Relaxed point defects in YPrSiTeO4 (Pbcm)

Each is one defect in a periodic cell, named by the atoms that it adds and removes. Nearby atoms may have rearranged, and its site needn't be the most stable one. Unless it was free, the lattice is the bulk crystal's, which may come from another functional.

One Si vacancy (O64Pr16Si15Te16Y16, charge -4), loosely relaxed in r2SCAN:
127
Lattice="0 7.1744 -11.4764 0 7.1744 11.4764 12.203 7.1744 0" pbc="T T T"
Pr 6.773 10.903 -8.669
Te 3.613 10.013 -8.595
Te 8.622 13.561 -8.601
Pr 11.578 14.553 -8.634
O 6.427 9.034 -6.994
O 0.336 9.078 -7.039
O 5.751 12.648 -7.009
O 11.838 12.641 -7.008
O 1.705 11.296 -6.06
O 10.513 14.895 -6.1
O 4.357 7.699 -5.969
O 7.793 11.29 -6.036
Y 2.366 8.953 -5.757
Y 8.442 8.967 -5.759
Si 11.492 16.158 -5.764
Si 0.691 5.38 -5.738
Si 5.377 8.948 -5.741
Y 3.743 12.555 -5.736
Si 6.798 12.554 -5.738
Y 9.828 12.554 -5.74
O 1.656 6.655 -5.401
O 4.398 10.225 -5.411
O 10.512 10.214 -5.374
O 7.793 13.819 -5.439
O 0.341 8.908 -4.49
O 6.426 8.884 -4.451
O 5.752 12.461 -4.465
O 11.838 12.468 -4.468
Te 2.477 4.39 -2.952
Pr 0.644 6.977 -2.89
Pr 6.738 6.97 -2.9
Te 9.685 7.975 -2.859
Pr 5.437 10.564 -2.869
Te 2.495 11.523 -2.873
Te 8.622 11.545 -2.875
Te 9.747 15.081 -2.934
Pr 11.532 17.72 -2.867
Te 3.571 7.978 -2.843
Pr 11.582 10.557 -2.841
Pr 6.76 14.21 -2.806
O 6.779 16.098 -1.567
O 0.375 1.711 -1.304
O 5.79 5.422 -1.265
O 0.298 8.895 -1.274
O 6.449 8.881 -1.278
O 5.773 12.43 -1.302
O 11.839 12.506 -1.278
O 11.832 19.606 -1.281
O 4.223 3.302 -0.478
O 1.642 13.761 -0.358
O 1.655 6.687 -0.332
O 7.838 6.688 -0.278
O 4.409 10.219 -0.339
O 10.567 10.228 -0.315
O 7.783 13.765 -0.301
O 10.468 17.414 -0.324
Y 2.767 1.792 -0.003
Y 3.708 5.324 -0.017
Si 0.678 5.425 0.003
Si 6.81 5.451 0.025
Y 2.348 8.967 -0.002
Si 5.399 8.968 0.001
Y 8.514 8.968 0.003
Si 11.583 8.968 0
Si 0.678 12.51 -0.001
Si 6.81 12.483 -0.026
Y 3.708 12.613 0.014
Y 9.826 12.592 -0.006
Y 8.226 16.143 0.004
Si 11.434 16.143 0
Y 9.826 19.694 0.008
O 4.411 7.716 0.342
O 10.567 7.708 0.314
O 1.656 11.249 0.335
O 7.839 11.248 0.276
O 10.469 14.871 0.323
O 7.785 18.52 0.3
O 1.643 4.174 0.362
O 4.224 14.633 0.48
O 0.374 1.875 1.305
O 5.773 5.501 1.301
O 0.298 9.041 1.275
O 6.448 9.058 1.281
O 5.789 12.51 1.264
O 11.832 12.679 1.282
O 11.838 19.778 1.279
O 6.775 16.19 1.569
Pr 5.483 14.623 2.512
Pr 0.665 3.793 2.806
Te 3.573 9.961 2.843
Te 2.496 6.412 2.873
Pr 5.447 7.368 2.868
Te 9.683 9.967 2.86
Pr 0.64 10.958 2.89
Pr 6.746 10.967 2.901
Te 8.639 13.516 2.899
Pr 11.533 14.565 2.869
Te 9.746 17.206 2.937
Te 2.484 13.545 2.955
O 6.425 9.053 4.45
O 0.343 9.028 4.492
O 5.761 12.631 4.456
O 11.87 12.635 4.461
O 4.397 7.711 5.41
O 1.656 11.281 5.4
O 7.794 11.291 5.424
O 10.499 14.87 5.435
Si 0.712 5.38 5.739
Si 5.376 8.988 5.741
Y 3.753 12.555 5.741
Si 6.793 12.554 5.739
Y 9.837 12.555 5.737
Y 2.367 8.981 5.76
Y 8.442 8.967 5.754
Si 11.493 16.127 5.765
O 4.357 10.236 5.968
O 10.497 10.24 6.043
O 1.704 6.639 6.06
O 7.794 13.818 6.054
O 0.337 8.859 7.04
O 6.429 8.903 6.992
O 5.762 12.477 7.023
O 11.87 12.474 7.017
Te 3.608 7.92 8.592
Te 8.641 11.588 8.577
Pr 0.674 6.967 8.67
Pr 5.477 10.483 8.963

One interstitial O atom (O65Pr16Si16Te16Y16, charge -2), loosely relaxed in r2SCAN:
129
Lattice="0 7.1744 -11.4764 0 7.1744 11.4764 12.203 7.1744 0" pbc="T T T"
O 0.486 7.272 -10.81
Pr 11.589 14.557 -8.716
Te 3.585 9.98 -8.618
Pr 6.746 10.965 -8.608
Te 8.603 13.563 -8.565
O 6.443 9.035 -7.027
O 0.336 9.05 -6.987
O 5.751 12.643 -7.008
O 11.865 12.655 -7.011
O 4.394 7.716 -6.051
O 1.694 11.326 -6.078
O 7.782 11.285 -6.053
O 10.482 14.886 -5.986
Si 0.703 5.392 -5.735
Y 2.351 9.026 -5.685
Si 5.396 8.967 -5.75
Y 8.47 8.972 -5.735
Y 3.733 12.598 -5.719
Si 6.803 12.553 -5.735
Y 9.851 12.569 -5.739
Si 11.486 16.145 -5.719
O 1.68 6.664 -5.403
O 4.429 10.244 -5.435
O 10.495 10.241 -5.438
O 7.786 13.814 -5.395
O 6.439 8.878 -4.467
O 5.755 12.474 -4.457
O 11.866 12.465 -4.45
O 0.32 8.904 -4.428
Te 2.5 11.42 -2.959
Te 2.519 4.381 -2.881
Pr 0.634 6.969 -2.874
Pr 6.768 6.957 -2.856
Te 3.599 7.922 -2.877
Te 9.693 7.933 -2.922
Pr 5.453 10.547 -2.891
Te 8.618 11.55 -2.874
Pr 6.753 14.142 -2.873
Te 9.677 15.152 -2.853
Pr 11.557 10.524 -2.801
Pr 11.558 17.773 -2.801
O 0.351 1.69 -1.29
O 5.756 5.282 -1.279
O 0.346 8.892 -1.272
O 6.424 8.88 -1.302
O 5.772 12.438 -1.284
O 11.864 12.473 -1.263
O 6.446 16.043 -1.283
O 11.871 19.78 -1.228
O 2.059 13.611 -0.734
O 10.504 10.152 -0.406
O 4.422 3.047 -0.343
O 7.763 6.646 -0.324
O 1.684 6.668 -0.325
O 4.379 10.178 -0.345
O 7.802 13.807 -0.323
O 10.498 17.39 -0.347
Y 3.724 5.279 0.032
Si 0.714 5.391 0.014
Si 6.8 5.373 0
Si 11.523 8.85 0.037
Y 2.357 8.91 0.022
Si 5.392 8.935 -0.013
Y 8.476 9 -0.049
Y 3.728 12.416 0.03
Si 6.815 12.546 -0.008
Y 9.856 12.493 0.02
Si 5.386 16.134 -0.009
Y 8.463 16.13 -0.003
Si 11.49 16.139 -0.002
Y 9.848 19.734 0.035
Y 2.266 1.454 0.128
Si 0.698 12.847 0.1
O 1.731 4.166 0.327
O 4.411 7.672 0.317
O 10.315 7.747 0.34
O 7.813 11.29 0.311
O 4.442 14.848 0.335
O 10.504 14.877 0.322
O 7.794 18.463 0.325
O 1.637 11.461 0.452
O 5.76 5.443 1.286
O 0.336 9.039 1.274
O 6.43 9.052 1.263
O 5.788 12.614 1.283
O 11.862 12.661 1.287
O 6.443 16.225 1.271
O 11.68 19.598 1.342
O 0.151 2.243 1.351
Te 3.588 9.998 2.835
Pr 0.615 10.988 2.803
Pr 5.466 14.548 2.842
Pr 0.642 3.834 2.909
Te 2.518 6.419 2.874
Pr 5.458 7.378 2.858
Te 9.653 9.964 2.903
Pr 6.747 10.959 2.873
Te 2.549 13.568 2.901
Te 8.624 13.552 2.864
Pr 11.54 14.566 2.881
Te 9.66 17.12 2.875
O 6.441 9.054 4.447
O 0.336 9.067 4.456
O 5.76 12.648 4.461
O 11.847 12.672 4.483
O 4.407 7.728 5.381
O 1.714 11.319 5.428
O 7.787 11.295 5.427
O 10.513 14.893 5.41
Si 0.7 5.4 5.749
Y 2.362 9.022 5.731
Si 5.396 8.985 5.726
Y 8.47 8.969 5.733
Si 6.802 12.559 5.738
Si 11.498 16.161 5.739
Y 3.733 12.599 5.771
Y 9.833 12.556 5.762
O 4.417 10.26 6.021
O 7.797 13.818 6.048
O 1.69 6.66 6.068
O 10.498 10.243 6.059
O 0.343 8.907 7.014
O 6.447 8.898 6.999
O 5.764 12.484 7.022
O 11.868 12.47 7.031
Te 3.627 7.989 8.523
Pr 0.725 6.947 8.609
Pr 5.459 10.559 8.616
Te 8.612 11.545 8.608

One interstitial Te atom (O64Pr16Si16Te17Y16, charge -2), loosely relaxed in r2SCAN:
129
Lattice="0 7.1744 -11.4764 0 7.1744 11.4764 12.203 7.1744 0" pbc="T T T"
Te 2.684 8.794 -8.608
Pr 6.848 11.078 -8.607
Te 8.746 13.622 -8.607
Pr 11.866 14.572 -8.607
O 6.388 9.079 -7.063
O 11.891 12.6 -7.011
O 0.243 9.116 -6.903
O 5.935 12.759 -6.886
O 4.42 7.655 -6.066
O 1.689 11.323 -6.081
O 7.859 11.277 -6
O 10.476 14.846 -5.937
Si 5.356 8.959 -5.783
Y 8.426 8.975 -5.764
Y 9.881 12.559 -5.761
Si 0.728 5.345 -5.737
Y 3.788 12.552 -5.716
Si 11.426 16.135 -5.655
Y 2.287 9.012 -5.625
Si 6.9 12.548 -5.619
O 1.703 6.631 -5.472
O 4.349 10.21 -5.488
O 10.472 10.239 -5.384
O 7.894 13.793 -5.279
O 6.409 8.902 -4.501
O 11.883 12.468 -4.455
O 0.283 8.873 -4.378
O 5.805 12.428 -4.382
Pr 6.753 6.956 -2.939
Te 3.58 7.923 -2.894
Te 9.657 7.963 -2.948
Pr 11.515 10.553 -2.907
Te 2.506 11.518 -2.905
Te 2.51 4.341 -2.831
Pr 0.628 6.955 -2.838
Pr 5.44 10.518 -2.847
Te 8.613 11.541 -2.838
Pr 6.752 14.131 -2.802
Te 9.661 15.135 -2.791
Pr 11.515 17.725 -2.831
O 0.283 1.698 -1.362
O 5.805 5.253 -1.357
O 6.415 8.825 -1.31
O 0.301 8.86 -1.279
O 5.761 12.425 -1.275
O 11.85 12.443 -1.305
O 11.884 19.643 -1.284
O 6.408 16.076 -1.239
O 7.895 6.619 -0.46
O 1.664 6.637 -0.376
O 10.43 10.211 -0.411
O 10.472 17.413 -0.354
O 4.348 3.035 -0.252
O 4.401 10.181 -0.347
O 1.706 13.804 -0.266
O 7.757 13.796 -0.309
Y 2.286 1.84 -0.117
Si 6.901 5.374 -0.12
Si 11.425 8.96 -0.085
Si 0.684 5.382 -0.018
Y 3.788 5.379 -0.021
Si 5.377 8.911 -0.018
Y 8.442 8.909 -0.018
Si 0.729 12.52 -0.002
Y 3.745 12.531 -0.048
Si 6.798 12.511 0.013
Y 9.813 12.517 -0.017
Si 5.356 16.134 0.043
Y 8.426 16.149 0.024
Si 11.438 16.14 -0.025
Y 9.882 19.734 0.023
Y 2.329 8.89 0.098
O 10.474 7.672 0.196
O 1.688 4.147 0.342
O 4.369 7.658 0.277
O 1.705 11.237 0.253
O 7.792 11.254 0.315
O 4.421 14.829 0.327
O 10.442 14.89 0.331
O 7.86 18.453 0.261
O 5.936 5.586 1.147
O 0.243 1.94 1.163
O 6.447 8.974 1.231
O 11.807 12.649 1.223
O 0.24 9.093 1.255
O 5.757 12.581 1.28
O 6.388 16.254 1.324
O 11.891 19.775 1.272
Pr 0.737 3.936 2.869
Te 3.892 4.39 2.866
Te 2.151 7.023 2.869
Pr 5.376 7.252 2.869
Te 3.726 9.898 2.865
Te 9.734 9.942 2.868
Pr 0.621 10.846 2.868
Pr 6.771 10.864 2.868
Te 2.706 12.956 2.869
Te 8.556 13.515 2.87
Pr 5.465 14.492 2.869
Pr 11.393 14.561 2.87
Te 9.678 17.147 2.869
O 6.445 8.974 4.505
O 0.241 9.095 4.484
O 5.756 12.581 4.457
O 11.807 12.648 4.515
O 7.791 11.254 5.42
O 10.444 14.89 5.408
O 4.369 7.657 5.458
O 1.705 11.239 5.485
Y 2.329 8.89 5.639
Si 6.797 12.511 5.724
Si 0.683 5.381 5.756
Si 5.376 8.911 5.755
Y 8.442 8.909 5.755
Y 3.744 12.531 5.783
Y 9.812 12.515 5.753
Si 11.439 16.141 5.764
O 7.756 13.796 6.045
O 1.662 6.639 6.114
O 4.4 10.181 6.083
O 10.43 10.211 6.148
O 6.414 8.823 7.047
O 0.302 8.862 7.018
O 5.759 12.424 7.011
O 11.85 12.441 7.043
Pr 0.633 6.955 8.575
Te 3.568 7.923 8.631
Pr 5.441 10.516 8.582
Te 8.608 11.544 8.574

One interstitial Te atom (O64Pr16Si16Te17Y16, charge -1, atomic moments summing to 0.6 μB), loosely relaxed in r2SCAN:
129
Lattice="0 7.1744 -11.4764 0 7.1744 11.4764 12.203 7.1744 0" pbc="T T T"
Te 2.834 8.808 -8.609
Pr 6.853 11.056 -8.608
Te 8.71 13.608 -8.604
Pr 11.681 14.58 -8.607
O 6.392 9.067 -7.061
O 11.888 12.623 -7.019
O 0.261 9.078 -6.938
O 5.92 12.76 -6.929
O 1.681 11.302 -6.091
O 4.425 7.641 -6.041
O 7.847 11.282 -6.019
O 10.476 14.849 -5.981
Si 5.361 8.947 -5.777
Si 0.726 5.358 -5.739
Y 8.432 8.977 -5.746
Y 3.779 12.561 -5.715
Si 6.887 12.556 -5.653
Y 9.87 12.56 -5.736
Si 11.44 16.128 -5.68
Y 2.302 9.002 -5.598
O 1.709 6.633 -5.454
O 4.354 10.201 -5.488
O 10.469 10.236 -5.382
O 7.879 13.8 -5.302
O 6.415 8.897 -4.495
O 11.879 12.47 -4.459
O 0.289 8.864 -4.398
O 5.797 12.434 -4.412
Pr 6.754 6.953 -2.922
Te 3.577 7.914 -2.871
Te 9.659 7.945 -2.92
Pr 5.447 10.519 -2.858
Pr 11.522 10.547 -2.897
Te 2.504 11.502 -2.914
Te 8.607 11.532 -2.851
Te 2.505 4.33 -2.823
Pr 0.631 6.949 -2.832
Pr 6.754 14.127 -2.817
Te 9.658 15.121 -2.814
Pr 11.521 17.722 -2.841
O 0.289 1.689 -1.342
O 5.797 5.259 -1.328
O 6.418 8.835 -1.301
O 0.306 8.861 -1.276
O 5.766 12.421 -1.285
O 11.851 12.442 -1.293
O 11.88 19.646 -1.28
O 6.414 16.073 -1.245
O 1.669 6.626 -0.36
O 7.879 6.626 -0.438
O 10.451 10.209 -0.389
O 10.468 17.411 -0.356
O 4.353 3.027 -0.251
O 4.394 10.19 -0.344
O 1.711 13.808 -0.282
O 7.763 13.794 -0.313
Y 2.3 1.831 -0.142
Si 6.887 5.381 -0.087
Si 11.439 8.953 -0.06
Y 3.748 12.534 -0.056
Si 0.685 5.371 -0.006
Y 3.78 5.387 -0.025
Si 5.374 8.925 -0.015
Y 8.447 8.929 -0.024
Si 0.726 12.533 0.001
Si 6.806 12.505 0.001
Y 9.819 12.527 -0.023
Si 5.361 16.122 0.037
Si 11.439 16.141 -0.024
Y 8.43 16.153 0.008
Y 9.87 19.736 -0.003
Y 2.325 8.902 0.102
O 10.474 7.675 0.242
O 4.374 7.67 0.299
O 1.7 11.253 0.269
O 7.804 11.251 0.303
O 4.428 14.814 0.302
O 10.448 14.886 0.324
O 7.848 18.457 0.279
O 1.68 4.127 0.352
O 0.26 1.903 1.199
O 5.921 5.585 1.189
O 6.436 8.995 1.245
O 11.814 12.637 1.243
O 0.238 9.1 1.259
O 5.767 12.57 1.271
O 6.391 16.244 1.322
O 11.888 19.799 1.28
Pr 0.695 3.877 2.868
Te 3.844 4.36 2.868
Te 2.188 7.015 2.867
Pr 5.371 7.303 2.868
Te 9.716 9.947 2.868
Te 3.675 9.978 2.868
Pr 0.592 10.87 2.868
Pr 6.756 10.88 2.868
Te 2.692 13.059 2.873
Te 8.576 13.484 2.868
Pr 5.531 14.454 2.867
Pr 11.41 14.561 2.869
Te 9.665 17.143 2.872
O 6.436 8.994 4.492
O 0.24 9.101 4.478
O 5.766 12.571 4.465
O 11.815 12.635 4.493
O 4.373 7.67 5.439
O 7.803 11.25 5.431
O 10.45 14.885 5.412
O 1.7 11.253 5.47
Y 2.326 8.901 5.635
Si 0.686 5.371 5.742
Si 6.806 12.505 5.735
Si 5.375 8.924 5.753
Y 8.447 8.929 5.76
Y 3.747 12.533 5.794
Y 9.819 12.526 5.759
Si 11.44 16.142 5.761
O 7.763 13.793 6.049
O 1.667 6.627 6.097
O 4.396 10.19 6.082
O 10.452 10.209 6.125
O 6.418 8.834 7.038
O 0.307 8.862 7.013
O 5.766 12.421 7.021
O 11.851 12.441 7.03
Pr 0.631 6.95 8.568
Te 3.576 7.914 8.608
Pr 5.446 10.518 8.594
Te 8.605 11.529 8.586

One interstitial Pr atom (O64Pr17Si16Te16Y16, charge +3), loosely relaxed in r2SCAN:
129
Lattice="0 7.1744 -11.4764 0 7.1744 11.4764 12.203 7.1744 0" pbc="T T T"
Pr 2.427 8.352 -10.538
Pr 6.791 10.969 -8.559
Te 8.595 13.568 -8.602
Pr 11.467 14.53 -8.533
Te 3.642 10.082 -8.411
O 0.35 9.034 -6.996
O 6.461 9.025 -6.991
O 5.772 12.637 -6.998
O 11.87 12.618 -7.013
O 4.41 7.681 -6.039
O 1.682 11.29 -6.027
O 7.797 11.287 -6.042
O 10.521 14.867 -6.048
Y 9.83 12.544 -5.754
Si 0.722 5.392 -5.735
Y 2.373 8.95 -5.654
Si 5.411 8.933 -5.712
Y 8.477 8.946 -5.709
Y 3.753 12.52 -5.739
Si 6.816 12.557 -5.718
Si 11.502 16.138 -5.721
O 1.701 6.673 -5.484
O 10.523 10.227 -5.376
O 7.821 13.808 -5.407
O 4.443 10.204 -5.341
O 6.456 8.838 -4.433
O 0.333 8.889 -4.432
O 5.764 12.491 -4.443
O 11.885 12.49 -4.447
Te 2.76 4.845 -3.105
Pr 5.468 10.555 -2.896
Pr 11.378 10.6 -2.948
Te 8.587 11.542 -2.87
Te 2.514 11.581 -2.854
Pr 11.536 17.728 -2.854
Pr 0.562 7.046 -2.844
Pr 6.742 6.978 -2.833
Te 9.684 7.945 -2.834
Te 3.537 8.068 -2.794
Pr 6.768 14.125 -2.835
Te 9.665 15.149 -2.847
Y 2.318 2.784 -1.461
O 6.434 8.885 -1.263
O 5.763 12.424 -1.259
O 11.906 12.447 -1.304
O 6.425 16.093 -1.288
O 11.848 19.596 -1.258
O 0.361 1.768 -1.237
O 5.755 5.239 -1.239
O 0.314 8.898 -1.247
O 4.241 2.895 -0.304
O 7.779 6.638 -0.31
O 1.69 6.675 -0.301
O 4.389 10.193 -0.274
O 10.492 10.248 -0.322
O 1.706 13.661 -0.282
O 7.768 13.812 -0.308
O 10.483 17.396 -0.27
Si 0.703 5.413 0.003
Si 6.819 5.359 0.025
Y 2.33 8.936 0.05
Si 5.408 8.955 0.023
Y 8.46 8.962 0.015
Si 11.468 8.999 0.035
Y 3.784 12.339 0.034
Si 0.677 12.433 0.026
Si 6.816 12.521 0.016
Y 9.831 12.554 0.013
Si 5.405 16.102 -0.003
Si 11.471 16.131 0.032
Y 8.467 16.154 0.026
Y 9.83 19.725 0.017
Y 3.786 5.53 0.069
O 1.751 4.156 0.204
O 10.522 7.702 0.314
O 7.835 11.276 0.31
O 10.491 14.858 0.328
O 7.828 18.467 0.349
O 4.418 7.696 0.36
O 1.662 11.179 0.363
O 4.598 14.735 0.401
O 5.768 5.444 1.306
O 0.31 9.01 1.317
O 6.447 9.04 1.3
O 5.787 12.541 1.313
O 11.884 12.608 1.286
O 6.425 16.297 1.28
O 11.863 19.776 1.314
O 0.23 1.913 1.379
Te 2.507 6.389 2.888
Pr 5.465 7.373 2.91
Te 3.583 9.983 2.91
Te 9.686 9.968 2.896
Pr 0.59 10.906 2.898
Pr 6.78 10.931 2.888
Te 2.582 13.422 2.94
Te 8.647 13.539 2.86
Pr 5.587 14.536 2.869
Pr 11.539 14.541 2.899
Te 9.684 17.131 2.916
Pr 0.595 3.816 2.989
O 5.821 12.64 4.44
O 0.347 9.03 4.497
O 6.456 9.03 4.472
O 11.864 12.646 4.501
O 4.406 7.694 5.421
O 1.713 11.296 5.442
O 7.817 11.279 5.442
O 10.523 14.872 5.461
Y 3.819 12.515 5.6
Y 2.368 8.93 5.701
Si 5.41 8.942 5.744
Y 8.482 8.948 5.741
Si 6.857 12.566 5.733
Si 0.71 5.386 5.78
Y 9.847 12.546 5.76
Si 11.51 16.131 5.781
O 7.849 13.82 6.04
O 1.696 6.649 6.087
O 4.442 10.217 6.092
O 10.515 10.223 6.075
O 6.457 8.847 7.025
O 5.797 12.499 6.996
O 0.351 8.905 7.071
O 11.864 12.472 7.053
Pr 5.609 10.58 8.506
Pr 0.598 6.924 8.622
Te 3.625 7.884 8.564
Te 8.632 11.567 8.627

One interstitial Pr atom (O64Pr17Si16Te16Y16, charge +2, atomic moments summing to 0.7 μB), loosely relaxed in r2SCAN:
129
Lattice="0 7.1744 -11.4764 0 7.1744 11.4764 12.203 7.1744 0" pbc="T T T"
Pr 2.402 8.377 -10.517
Pr 6.79 10.968 -8.563
Te 8.604 13.571 -8.598
Pr 11.474 14.537 -8.533
Te 3.658 10.097 -8.391
O 0.351 9.039 -6.995
O 6.469 9.023 -6.989
O 5.778 12.635 -6.997
O 11.873 12.621 -7.012
O 4.414 7.685 -6.034
O 1.685 11.288 -6.027
O 7.803 11.285 -6.04
O 10.526 14.868 -6.048
Si 0.725 5.394 -5.735
Si 5.418 8.935 -5.712
Y 8.483 8.946 -5.709
Y 2.379 8.961 -5.653
Y 3.755 12.531 -5.736
Y 9.836 12.543 -5.749
Si 6.821 12.556 -5.718
Si 11.506 16.138 -5.72
O 1.702 6.675 -5.475
O 10.532 10.225 -5.376
O 7.825 13.809 -5.412
O 4.454 10.206 -5.332
O 11.882 12.489 -4.451
O 6.463 8.839 -4.433
O 0.335 8.888 -4.432
O 5.769 12.489 -4.444
Te 2.714 4.775 -3.092
Pr 5.459 10.549 -2.898
Pr 11.416 10.591 -2.932
Te 2.521 11.529 -2.862
Te 8.589 11.551 -2.874
Pr 11.532 17.726 -2.854
Pr 0.574 7.034 -2.846
Pr 6.747 6.969 -2.836
Te 9.679 7.945 -2.85
Te 3.553 8.038 -2.804
Pr 6.764 14.136 -2.835
Te 9.669 15.135 -2.85
Y 2.314 2.715 -1.365
O 6.43 8.887 -1.265
O 5.763 12.422 -1.266
O 11.893 12.463 -1.29
O 6.425 16.099 -1.281
O 11.844 19.593 -1.258
O 0.321 1.739 -1.242
O 5.754 5.248 -1.247
O 0.31 8.898 -1.249
O 4.288 2.955 -0.262
O 7.775 6.641 -0.311
O 1.683 6.692 -0.305
O 4.386 10.2 -0.278
O 10.471 10.248 -0.327
O 1.707 13.653 -0.297
O 7.765 13.813 -0.311
O 10.483 17.399 -0.271
Si 0.696 5.433 0.013
Si 6.813 5.362 0.02
Y 2.331 8.944 0.042
Si 5.4 8.958 0.02
Y 8.448 8.967 0.008
Si 11.442 8.994 0.03
Si 0.678 12.434 0.024
Y 3.775 12.374 0.014
Si 6.811 12.522 0.011
Y 9.825 12.56 0.006
Si 5.404 16.116 0.01
Si 11.47 16.133 0.032
Y 8.462 16.161 0.019
Y 9.826 19.734 0.015
Y 3.779 5.512 0.062
O 1.738 4.188 0.255
O 10.491 7.701 0.31
O 7.829 11.277 0.306
O 10.483 14.865 0.326
O 7.825 18.473 0.346
O 4.413 7.696 0.352
O 1.656 11.176 0.363
O 4.612 14.742 0.41
O 5.767 5.449 1.303
O 0.308 9.01 1.317
O 6.442 9.042 1.296
O 5.784 12.54 1.306
O 11.868 12.631 1.291
O 6.442 16.294 1.288
O 11.864 19.784 1.312
O 0.184 1.926 1.378
Te 2.514 6.391 2.889
Pr 5.459 7.369 2.908
Te 3.576 9.946 2.902
Te 9.68 9.962 2.898
Pr 0.604 10.911 2.898
Pr 6.777 10.938 2.887
Te 2.598 13.402 2.929
Te 8.641 13.54 2.857
Pr 5.574 14.536 2.857
Pr 11.542 14.541 2.905
Te 9.702 17.126 2.919
Pr 0.608 3.818 2.969
O 5.822 12.641 4.444
O 0.353 9.033 4.496
O 6.464 9.037 4.462
O 11.866 12.64 4.499
O 4.427 7.695 5.382
O 1.714 11.298 5.436
O 7.824 11.281 5.441
O 10.528 14.871 5.452
Y 3.818 12.535 5.635
Y 2.382 8.935 5.714
Si 5.417 8.946 5.734
Y 8.483 8.952 5.739
Si 6.859 12.563 5.733
Si 0.712 5.383 5.778
Y 9.85 12.546 5.76
Si 11.518 16.128 5.78
O 7.852 13.819 6.038
O 1.699 6.645 6.082
O 4.445 10.218 6.076
O 10.517 10.223 6.076
O 6.468 8.858 7.012
O 5.804 12.493 6.998
O 0.356 8.895 7.07
O 11.867 12.472 7.052
Te 3.645 7.854 8.519
Pr 5.545 10.566 8.515
Pr 0.625 6.918 8.633
Te 8.633 11.558 8.626

One interstitial Y atom (O64Pr16Si16Te16Y17, charge +3), loosely relaxed in r2SCAN:
129
Lattice="0 7.1744 -11.4764 0 7.1744 11.4764 12.203 7.1744 0" pbc="T T T"
Y 2.369 8.084 -10.244
Pr 6.777 10.971 -8.591
Te 8.581 13.567 -8.59
Te 3.617 10.044 -8.498
Pr 11.437 14.513 -8.518
O 0.35 9.032 -7.017
O 6.456 9.05 -6.999
O 5.763 12.62 -7.001
O 11.875 12.612 -7.004
O 4.421 7.697 -6.061
O 10.522 14.872 -6.063
O 1.692 11.284 -6.046
O 7.805 11.29 -6.041
Si 0.722 5.374 -5.723
Y 2.369 8.981 -5.664
Si 5.406 8.96 -5.721
Y 8.48 8.965 -5.716
Si 6.812 12.55 -5.724
Y 3.748 12.552 -5.724
Y 9.828 12.551 -5.718
Si 11.502 16.146 -5.738
O 1.707 6.65 -5.443
O 4.42 10.22 -5.376
O 10.523 10.228 -5.387
O 7.803 13.812 -5.407
O 0.338 8.899 -4.453
O 6.453 8.87 -4.447
O 5.763 12.479 -4.447
O 11.875 12.486 -4.442
Te 2.633 4.654 -3.004
Pr 0.566 7.044 -2.861
Pr 5.469 10.552 -2.889
Pr 11.438 10.587 -2.926
Te 8.59 11.532 -2.855
Te 2.526 11.555 -2.857
Pr 6.778 14.129 -2.864
Te 9.671 15.152 -2.872
Pr 11.54 17.732 -2.862
Pr 6.763 6.99 -2.849
Te 3.568 7.98 -2.841
Te 9.709 7.951 -2.843
O 0.353 1.742 -1.29
O 5.771 5.321 -1.264
O 0.31 8.909 -1.268
O 6.45 8.885 -1.267
O 5.764 12.454 -1.27
O 11.874 12.495 -1.293
O 6.411 16.027 -1.264
O 11.87 19.63 -1.257
Y 2.384 2.652 -1.179
O 4.411 3.073 -0.375
O 7.814 6.645 -0.295
O 1.676 6.718 -0.317
O 4.41 10.211 -0.313
O 10.543 10.234 -0.299
O 7.795 13.811 -0.315
O 10.483 17.407 -0.287
O 1.724 13.717 -0.211
Si 6.818 5.387 0.018
Si 0.689 5.459 -0.003
Y 3.784 5.568 0.029
Y 2.332 8.964 0.013
Si 5.415 8.964 0.013
Y 8.481 8.962 0.014
Si 11.512 8.963 0.014
Y 3.783 12.363 -0.011
Si 0.69 12.467 0.029
Si 6.818 12.542 0.006
Y 9.83 12.553 0.006
Si 5.371 16.141 0.013
Y 8.456 16.135 0.013
Si 11.467 16.137 0.013
Y 9.831 19.721 0.022
O 1.723 4.209 0.238
O 4.408 7.718 0.335
O 10.542 7.693 0.326
O 1.678 11.209 0.342
O 7.81 11.281 0.324
O 10.483 14.867 0.312
O 7.791 18.463 0.34
O 4.386 14.875 0.386
O 0.348 1.836 1.323
O 5.763 5.473 1.293
O 0.309 9.016 1.294
O 6.448 9.043 1.294
O 5.768 12.615 1.285
O 11.87 12.645 1.284
O 6.408 16.243 1.291
O 11.877 19.782 1.321
Pr 0.608 3.816 2.931
Te 2.526 6.37 2.881
Pr 5.469 7.37 2.915
Te 3.562 9.932 2.868
Te 9.7 9.978 2.87
Pr 0.57 10.881 2.887
Pr 6.766 10.942 2.873
Te 8.636 13.53 2.873
Pr 5.579 14.531 2.922
Pr 11.545 14.54 2.89
Te 9.671 17.119 2.898
Te 2.641 13.259 3.036
O 0.338 9.029 4.478
O 6.452 9.062 4.47
O 5.798 12.621 4.478
O 11.865 12.634 4.476
O 4.423 7.708 5.398
O 7.829 11.281 5.447
O 10.514 14.871 5.444
O 1.708 11.274 5.476
Y 2.37 8.949 5.69
Si 5.405 8.971 5.745
Y 8.479 8.966 5.741
Si 0.712 5.376 5.752
Si 6.851 12.55 5.753
Y 3.816 12.554 5.763
Y 9.845 12.552 5.753
Si 11.503 16.13 5.765
O 1.693 6.641 6.073
O 4.418 10.233 6.085
O 10.514 10.23 6.057
O 7.826 13.82 6.061
O 0.351 8.896 7.043
O 6.456 8.881 7.023
O 5.8 12.477 7.031
O 11.866 12.465 7.029
Te 3.622 7.881 8.515
Pr 0.606 6.941 8.573
Pr 5.578 10.569 8.587
Te 8.635 11.57 8.632
